Relaxed structures from a DFT study of Cl substituting for Sc at the coincidence interface of Al3Sc(111) with two sheets of graphene

They can include metastable forms and reference structures, such as a clean host or a free molecule. Learned potentials proposed many of the starting structures, and made any amorphous part.

A periodic cell (Al54C64ClSc17), relaxed in r2SCAN+rVV10 with the first 44 atoms held:
136
Lattice="8.6554 4.9972 0 -8.6554 4.9972 0 0 0 22.6063" pbc="T T T"
C -0.731 1.244 16.466
C 2.155 1.244 16.472
C -2.894 2.493 16.453
C -0.009 2.493 16.47
C 1.433 2.492 16.475
C 4.319 2.493 16.47
C -5.058 3.741 16.466
C -2.172 3.741 16.467
C -0.73 3.742 16.472
C 2.155 3.742 16.477
C 3.598 3.743 16.466
C 6.482 3.743 16.467
C -7.221 4.992 16.475
C -4.337 4.991 16.477
C -2.893 4.991 16.479
C -0.01 4.992 16.477
C 1.433 4.992 16.479
C 4.319 4.992 16.453
C 5.761 4.992 16.453
C 8.646 4.992 16.477
C -5.058 6.242 16.475
C -2.172 6.242 16.477
C -0.73 6.241 16.475
C 2.155 6.242 16.467
C 3.598 6.241 16.453
C 6.482 6.241 16.453
C -2.894 7.49 16.472
C -0.008 7.489 16.477
C 1.434 7.49 16.472
C 4.319 7.49 16.453
C -0.73 8.739 16.479
C 2.155 8.739 16.47
Al -2.2 2.061 20.087
Al 0.738 2.064 20.078
Al -6.503 4.604 20.078
Al -0.728 4.604 20.079
Al 5.04 4.607 20.087
Al -5.081 7.057 20.078
Al -2.149 7.057 20.079
Al 0.686 7.061 20.079
Al 3.625 7.058 20.087
Sc -3.615 4.575 20.22
Sc 2.155 4.575 20.22
Sc 7.925 4.575 20.22
Al -0.74 1.26 2.283
Sc 2.148 1.26 2.281
Al -5.064 3.759 2.284
Al -2.184 3.758 2.281
Al 0.709 3.762 2.277
Al 3.587 3.759 2.284
Al 6.475 3.759 2.284
Al -3.623 6.255 2.285
Sc -0.737 6.259 2.281
Al 2.147 6.256 2.285
Sc 5.027 6.254 2.3
Al 0.7 8.76 2.284
Al -2.19 2.095 4.643
Al 0.701 2.099 4.617
Al 3.583 2.099 4.634
Al -6.507 4.595 4.628
Sc -3.624 4.589 4.641
Al -0.741 4.596 4.615
Sc 2.144 4.599 4.641
Sc 7.908 4.604 4.641
Al -2.182 7.101 4.628
Al 0.698 7.092 4.633
Al 5.024 4.588 4.655
Al 3.58 7.095 4.655
Sc -0.72 2.951 6.925
Al 0.693 0.442 6.968
Sc 5.023 2.906 6.972
Al 2.151 2.973 7.013
Al -5.068 5.426 6.989
Al -2.182 5.43 6.961
Al 0.732 5.428 7.011
Sc 2.115 7.944 6.968
Al -0.754 7.95 6.99
Al -3.622 2.921 7.104
Al 6.453 5.449 7.106
Al 3.611 5.452 7.121
Al -0.699 1.193 9.311
Sc 2.116 1.296 9.307
Al -5.126 3.887 9.296
Al -2.228 3.88 9.309
Sc -0.744 6.257 9.301
Al -2.116 8.691 9.295
Al 0.691 3.776 9.425
Al 3.501 3.782 9.369
Al 2.106 6.205 9.365
Al -3.642 6.235 9.487
Al 0.654 8.792 9.486
Cl -2.603 1.915 10.462
C 0.818 1.302 13.178
C -4.23 2.55 13.22
C -1.344 2.551 13.248
C 0.096 2.552 13.2
C 2.983 2.552 13.156
C -6.394 3.801 13.165
C -3.508 3.8 13.203
C -2.065 3.8 13.217
C 0.819 3.801 13.176
C 2.261 3.802 13.166
C 5.147 3.801 13.182
C -5.672 5.049 13.159
C -4.23 5.049 13.171
C -1.345 5.049 13.184
C -8.558 5.05 13.188
C 0.098 5.05 13.178
C 2.982 5.05 13.177
C 4.426 5.051 13.205
C 7.31 5.051 13.22
C -6.394 6.299 13.152
C -3.509 6.299 13.162
C -2.066 6.299 13.169
C 0.819 6.299 13.17
C 2.261 6.299 13.175
C -4.23 7.549 13.161
C -1.345 7.549 13.171
C 0.097 7.549 13.171
C 2.983 7.548 13.18
C -2.066 8.798 13.189
C 0.819 8.798 13.168
C -2.066 1.301 13.272
C 5.146 6.298 13.256
Al 0.729 0.435 22.506
Al -3.62 2.887 22.512
Al 2.151 2.888 22.505
Al -5.083 5.43 22.505
Al -2.154 5.429 22.506
Al 0.687 5.431 22.505
Al 3.615 5.43 22.512
Al 6.456 5.431 22.511
Al -0.736 7.887 22.506
Sc -0.733 2.92 22.563
Sc 5.036 2.917 22.567
Sc 2.15 7.917 22.566

A periodic cell (Al54C64Sc18), relaxed in r2SCAN+rVV10 with the first 44 atoms held:
136
Lattice="8.6554 4.9972 0 -8.6554 4.9972 0 0 0 22.6063" pbc="T T T"
C -0.731 1.244 16.466
C 2.155 1.244 16.472
C -2.894 2.493 16.453
C -0.009 2.493 16.47
C 1.433 2.492 16.475
C 4.319 2.493 16.47
C -5.058 3.741 16.466
C -2.172 3.741 16.467
C -0.73 3.742 16.472
C 2.155 3.742 16.477
C 3.598 3.743 16.466
C 6.482 3.743 16.467
C -7.221 4.992 16.475
C -4.337 4.991 16.477
C -2.893 4.991 16.479
C -0.01 4.992 16.477
C 1.433 4.992 16.479
C 4.319 4.992 16.453
C 5.761 4.992 16.453
C 8.646 4.992 16.477
C -5.058 6.242 16.475
C -2.172 6.242 16.477
C -0.73 6.241 16.475
C 2.155 6.242 16.467
C 3.598 6.241 16.453
C 6.482 6.241 16.453
C -2.894 7.49 16.472
C -0.008 7.489 16.477
C 1.434 7.49 16.472
C 4.319 7.49 16.453
C -0.73 8.739 16.479
C 2.155 8.739 16.47
Al -2.2 2.061 20.087
Al 0.738 2.064 20.078
Al -6.503 4.604 20.078
Al -0.728 4.604 20.079
Al 5.04 4.607 20.087
Al -5.081 7.057 20.078
Al -2.149 7.057 20.079
Al 0.686 7.061 20.079
Al 3.625 7.058 20.087
Sc -3.615 4.575 20.22
Sc 2.155 4.575 20.22
Sc 7.925 4.575 20.22
Al -0.735 1.255 2.308
Sc 2.15 1.254 2.302
Al -5.063 3.754 2.309
Al -2.18 3.755 2.307
Al 0.708 3.754 2.308
Al 3.59 3.755 2.307
Al 6.478 3.754 2.309
Al -3.62 6.251 2.307
Sc -0.735 6.252 2.302
Al 2.15 6.252 2.308
Sc 5.035 6.252 2.303
Al 0.704 8.752 2.307
Al -2.18 2.091 4.667
Al 0.708 2.09 4.668
Al 3.59 2.091 4.666
Al -6.508 4.591 4.668
Sc -3.623 4.591 4.673
Al -0.737 4.591 4.668
Sc 2.148 4.591 4.673
Al 5.033 4.591 4.668
Sc 7.918 4.591 4.673
Al -2.177 7.088 4.668
Al 0.705 7.088 4.667
Al 3.593 7.088 4.668
Sc -0.739 2.929 7.001
Sc 5.031 2.929 7.001
Sc 2.145 7.926 7.002
Al 0.681 0.417 7.063
Al -3.624 2.958 7.062
Al 2.146 2.957 7.062
Al -5.046 5.415 7.064
Al -2.204 5.414 7.064
Al 0.724 5.415 7.063
Al 3.566 5.414 7.063
Al 6.495 5.414 7.064
Al -0.739 7.954 7.063
Sc 2.143 1.27 9.36
Sc -0.742 6.267 9.361
Sc 5.028 6.267 9.36
Al -0.743 1.242 9.496
Al -5.043 3.784 9.496
Al -2.212 3.78 9.501
Al 0.729 3.782 9.498
Al 3.559 3.784 9.494
Al 6.497 3.78 9.505
Al -3.626 6.238 9.504
Al 2.145 6.238 9.501
Al 0.673 8.78 9.502
C 0.801 1.058 13.115
C -1.361 2.308 13.124
C 0.081 2.308 13.126
C 2.967 2.308 13.115
C -3.525 3.557 13.121
C -2.083 3.557 13.129
C 0.803 3.557 13.134
C 2.244 3.557 13.128
C 5.13 3.556 13.119
C -5.688 4.805 13.113
C -4.246 4.806 13.123
C -1.361 4.806 13.139
C 0.081 4.806 13.142
C 2.966 4.806 13.126
C 4.408 4.805 13.113
C 7.294 4.806 13.12
C -6.41 6.055 13.108
C -3.525 6.055 13.125
C -2.083 6.055 13.134
C 0.802 6.055 13.139
C 2.245 6.055 13.13
C 5.13 6.055 13.103
C 6.574 6.055 13.113
C -4.246 7.304 13.12
C -1.361 7.304 13.13
C 0.081 7.304 13.134
C 2.966 7.304 13.12
C 4.408 7.305 13.111
C -2.083 8.554 13.122
C 0.803 8.554 13.125
C 2.245 8.553 13.121
C 0.081 9.802 13.122
Al 0.732 0.431 22.517
Al -3.618 2.888 22.519
Al 2.152 2.887 22.518
Al -5.082 5.427 22.517
Al -2.153 5.428 22.518
Al 0.689 5.427 22.518
Al 3.616 5.428 22.518
Al 6.46 5.427 22.518
Al -0.733 7.884 22.518
Sc -0.732 2.916 22.58
Sc 5.037 2.916 22.58
Sc 2.152 7.914 22.58

A slab (Al54C64ClSc17), relaxed in r2SCAN+rVV10 with the first 44 atoms held:
136
Lattice="8.6554 4.9972 0 -8.6554 4.9972 0 0 0 32.02" pbc="T T F"
C -2.894 2.493 9.842
C 4.319 4.992 9.841
C 5.761 4.992 9.842
C 3.598 6.241 9.842
C 6.482 6.241 9.841
C 4.319 7.49 9.841
C -0.731 1.244 9.855
C 2.155 1.244 9.86
C -0.009 2.493 9.859
C 1.433 2.492 9.864
C 4.319 2.493 9.859
C -5.058 3.741 9.855
C -2.172 3.741 9.856
C -0.73 3.742 9.86
C 2.155 3.742 9.866
C 3.598 3.743 9.855
C 6.482 3.743 9.856
C -7.221 4.992 9.864
C -4.337 4.991 9.866
C -2.893 4.991 9.867
C -0.01 4.992 9.865
C 1.433 4.992 9.867
C 8.646 4.992 9.866
C -5.058 6.242 9.864
C -2.172 6.242 9.865
C -0.73 6.241 9.863
C 2.155 6.242 9.856
C -2.894 7.49 9.86
C -0.008 7.489 9.865
C 1.434 7.49 9.86
C -0.73 8.739 9.867
C 2.155 8.739 9.859
Al -2.2 2.061 13.476
Al 0.738 2.064 13.467
Al -6.503 4.604 13.467
Al -0.728 4.604 13.467
Al 5.04 4.607 13.476
Al -5.081 7.057 13.467
Al -2.149 7.057 13.467
Al 0.686 7.061 13.467
Al 3.625 7.058 13.476
Sc -3.615 4.575 13.609
Sc 2.155 4.575 13.609
Sc 7.925 4.575 13.609
C 0.015 0.027 6.489
C -2.149 1.276 6.487
C 0.736 1.276 6.489
C 2.179 1.276 6.489
C -4.312 2.525 6.487
C -1.428 2.525 6.488
C 0.015 2.525 6.489
C 2.9 2.525 6.489
C 4.343 2.525 6.489
C -6.476 3.775 6.489
C -3.592 3.774 6.488
C -2.148 3.774 6.489
C 0.736 3.774 6.489
C 2.179 3.775 6.489
C 5.064 3.774 6.488
C 6.507 3.775 6.488
C -5.756 5.023 6.489
C -4.312 5.024 6.489
C -1.428 5.023 6.489
C 0.015 5.024 6.489
C 2.9 5.023 6.488
C 4.343 5.024 6.487
C 7.227 5.023 6.488
C -3.592 6.273 6.489
C -2.148 6.273 6.489
C 0.736 6.273 6.489
C 2.179 6.273 6.488
C 5.064 6.273 6.487
C -1.428 7.522 6.489
C 0.015 7.522 6.489
C 2.9 7.522 6.488
C 0.736 8.771 6.489
Al 0.734 0.433 15.905
Al -3.617 2.885 15.915
Al 2.154 2.888 15.909
Al -5.081 5.425 15.909
Al -2.152 5.428 15.908
Al 0.692 5.428 15.909
Al 3.62 5.429 15.912
Al 6.46 5.427 15.913
Al -0.733 7.882 15.907
Sc -0.73 2.918 15.971
Sc 5.038 2.913 15.972
Sc 2.153 7.913 15.972
Al -0.734 1.255 18.303
Sc 2.151 1.254 18.301
Al -5.061 3.751 18.311
Al -2.179 3.754 18.306
Al 0.712 3.758 18.307
Al 3.59 3.754 18.305
Al 6.477 3.752 18.305
Al -3.621 6.247 18.307
Sc 5.038 6.25 18.32
Sc -0.733 6.252 18.301
Al 2.153 6.253 18.311
Al 0.705 8.752 18.299
Al -2.167 2.089 20.678
Al 0.711 2.089 20.658
Al 3.59 2.091 20.66
Al -6.504 4.581 20.657
Sc -3.624 4.573 20.688
Al -0.737 4.59 20.658
Sc 2.161 4.601 20.686
Al 5.042 4.578 20.678
Sc 7.918 4.59 20.663
Al -2.174 7.085 20.657
Al 0.714 7.09 20.655
Al 3.599 7.084 20.694
Al 0.666 0.422 23.039
Sc -0.709 2.944 22.994
Al 2.159 2.952 23.034
Al -5.071 5.416 23.013
Al -2.192 5.405 23.032
Al 0.714 5.434 23.015
Sc -3.623 7.889 22.997
Sc 2.128 7.936 23.011
Al -0.751 7.961 23.037
Al 6.452 5.439 23.131
Al -3.622 2.895 23.205
Al 3.618 5.442 23.204
Sc 2.131 1.254 25.321
Sc -0.733 6.285 25.319
Al -0.729 1.211 25.393
Al 3.517 3.694 25.358
Al -5.032 3.83 25.447
Al 6.53 3.783 25.39
Al -2.147 3.86 25.357
Al 2.111 6.199 25.445
Al 0.662 8.784 25.446
Al 0.729 3.798 25.523
Al -3.639 6.227 25.519
Cl 3.628 7.08 27.03

A slab (Al54C64ClSc17), relaxed in r2SCAN+rVV10 with the first 44 atoms held:
136
Lattice="8.6554 4.9972 0 -8.6554 4.9972 0 0 0 32.02" pbc="T T F"
C -2.894 2.493 9.842
C 4.319 4.992 9.841
C 5.761 4.992 9.842
C 3.598 6.241 9.842
C 6.482 6.241 9.841
C 4.319 7.49 9.841
C -0.731 1.244 9.855
C 2.155 1.244 9.86
C -0.009 2.493 9.859
C 1.433 2.492 9.864
C 4.319 2.493 9.859
C -5.058 3.741 9.855
C -2.172 3.741 9.856
C -0.73 3.742 9.86
C 2.155 3.742 9.866
C 3.598 3.743 9.855
C 6.482 3.743 9.856
C -7.221 4.992 9.864
C -4.337 4.991 9.866
C -2.893 4.991 9.867
C -0.01 4.992 9.865
C 1.433 4.992 9.867
C 8.646 4.992 9.866
C -5.058 6.242 9.864
C -2.172 6.242 9.865
C -0.73 6.241 9.863
C 2.155 6.242 9.856
C -2.894 7.49 9.86
C -0.008 7.489 9.865
C 1.434 7.49 9.86
C -0.73 8.739 9.867
C 2.155 8.739 9.859
Al -2.2 2.061 13.476
Al 0.738 2.064 13.467
Al -6.503 4.604 13.467
Al -0.728 4.604 13.467
Al 5.04 4.607 13.476
Al -5.081 7.057 13.467
Al -2.149 7.057 13.467
Al 0.686 7.061 13.467
Al 3.625 7.058 13.476
Sc -3.615 4.575 13.609
Sc 2.155 4.575 13.609
Sc 7.925 4.575 13.609
C 0.762 1.221 6.488
C -1.401 2.471 6.487
C 0.042 2.471 6.488
C 2.926 2.471 6.488
C -3.565 3.72 6.487
C -2.122 3.72 6.487
C 0.762 3.72 6.488
C 2.206 3.72 6.488
C 5.09 3.72 6.487
C -5.729 4.969 6.488
C -4.286 4.97 6.488
C -1.401 4.969 6.488
C 0.042 4.97 6.489
C 2.926 4.969 6.487
C 4.37 4.97 6.486
C 7.254 4.969 6.487
C -6.45 6.219 6.489
C -3.565 6.219 6.488
C -2.122 6.219 6.489
C 0.762 6.219 6.488
C 2.206 6.219 6.487
C 5.09 6.219 6.485
C 6.533 6.219 6.486
C -4.286 7.468 6.488
C -1.401 7.468 6.488
C 0.042 7.468 6.489
C 2.926 7.468 6.487
C 4.37 7.468 6.486
C -2.122 8.717 6.488
C 0.762 8.717 6.488
C 2.206 8.717 6.488
C 0.042 9.967 6.488
Al 0.732 0.431 15.908
Al -3.618 2.883 15.914
Al 2.153 2.885 15.906
Al -5.081 5.425 15.909
Al -2.153 5.426 15.91
Al 0.69 5.427 15.909
Al 3.617 5.426 15.914
Al 6.46 5.425 15.915
Al -0.734 7.882 15.907
Sc -0.732 2.916 15.97
Sc 5.038 2.913 15.973
Sc 2.153 7.913 15.969
Al -0.736 1.256 18.307
Sc 2.149 1.255 18.302
Al -5.061 3.752 18.305
Al -2.181 3.753 18.304
Al 0.709 3.755 18.304
Al 3.587 3.753 18.305
Al 6.48 3.753 18.307
Al -3.62 6.25 18.307
Sc 5.035 6.247 18.32
Sc -0.733 6.252 18.302
Al 2.151 6.253 18.307
Al 0.704 8.753 18.302
Al -2.181 2.087 20.684
Al 0.702 2.087 20.665
Al 3.584 2.092 20.662
Al -6.502 4.58 20.654
Sc -3.622 4.581 20.679
Al -0.742 4.581 20.654
Sc 2.149 4.595 20.677
Al 5.034 4.573 20.676
Sc 7.918 4.594 20.676
Al -2.171 7.088 20.662
Al 0.711 7.085 20.661
Al 3.595 7.084 20.685
Al 0.699 0.416 23.038
Sc -0.74 2.924 23.007
Sc 5.032 2.904 22.994
Al -5.056 5.425 23.02
Al -2.193 5.422 23.02
Al 0.706 5.414 23.036
Sc 2.147 7.921 23.006
Al -3.623 2.919 23.148
Al 2.147 2.968 23.05
Al -0.74 7.966 23.05
Al 3.623 5.437 23.17
Al 6.438 5.437 23.166
Sc 2.152 1.269 25.333
Sc -0.751 6.266 25.333
Al -0.659 1.153 25.359
Al -5.105 3.843 25.426
Al -2.149 3.842 25.425
Al 3.506 3.759 25.404
Al 2.061 6.149 25.358
Al -2.105 8.761 25.399
Al 0.674 3.751 25.544
Al -3.627 6.261 25.461
Al 0.727 8.748 25.544
Cl -3.631 2.723 26.901
